Relaxed crystal structures

Y2SI (R-3m), relaxed in r2SCAN:
{"group": "R-3m", "cell": {"a": 4.058, "c": 21.86}, "sites": [["S", "3a", 0, 0, 0], ["I", "3b", 0, 0, 0.5], ["Y", "6c", 0, 0, 0.2743]]}

La2YS (I4/mmm), relaxed in r2SCAN:
{"group": "I4/mmm", "cell": {"a": 3.847, "c": 16.964}, "sites": [["Y", "2a", 0, 0, 0], ["S", "2b", 0, 0, 0.5], ["La", "4e", 0, 0, 0.3274]]}

YScS (P4/nmm), relaxed in r2SCAN:
{"group": "P4/nmm", "origin": 2, "cell": {"a": 3.893, "c": 9.113}, "sites": [["Y", "2c", 0.25, 0.25, 0.1718], ["Sc", "2c", 0.25, 0.25, 0.5803], ["S", "2c", 0.25, 0.25, 0.8656]]}

YZrS (P4/nmm), relaxed in r2SCAN:
{"group": "P4/nmm", "origin": 2, "cell": {"a": 3.891, "c": 8.965}, "sites": [["Y", "2c", 0.25, 0.25, 0.179], ["Zr", "2c", 0.25, 0.25, 0.5641], ["S", "2c", 0.25, 0.25, 0.8636]]}

Y2Sc3S2 (I4/mmm), relaxed in r2SCAN:
{"group": "I4/mmm", "cell": {"a": 3.864, "c": 22.032}, "sites": [["Sc", "2a", 0, 0, 0], ["Sc", "4e", 0, 0, 0.4252], ["Y", "4e", 0, 0, 0.1819], ["S", "4e", 0, 0, 0.3068]]}

Y2ScS2 (I4/mmm), relaxed in r2SCAN:
{"group": "I4/mmm", "cell": {"a": 3.9, "c": 14.891}, "sites": [["Sc", "2a", 0, 0, 0], ["S", "4e", 0, 0, 0.1689], ["Y", "4e", 0, 0, 0.3557]]}

Y3ScS2 (P4mm), relaxed in r2SCAN:
{"group": "P4mm", "cell": {"a": 3.909, "c": 9.564}, "sites": [["Y", "1a", 0, 0, 0.156], ["S", "1a", 0, 0, 0.8713], ["Sc", "1a", 0, 0, 0.6037], ["Y", "1b", 0.5, 0.5, 0.8428], ["S", "1b", 0.5, 0.5, 0.1316], ["Y", "1b", 0.5, 0.5, 0.4195]]}

LaYS (P4/nmm), relaxed in r2SCAN:
{"group": "P4/nmm", "origin": 2, "cell": {"a": 3.9, "c": 11.094}, "sites": [["Y", "2c", 0.25, 0.25, 0.1273], ["La", "2c", 0.25, 0.25, 0.6171], ["S", "2c", 0.25, 0.25, 0.8819]]}
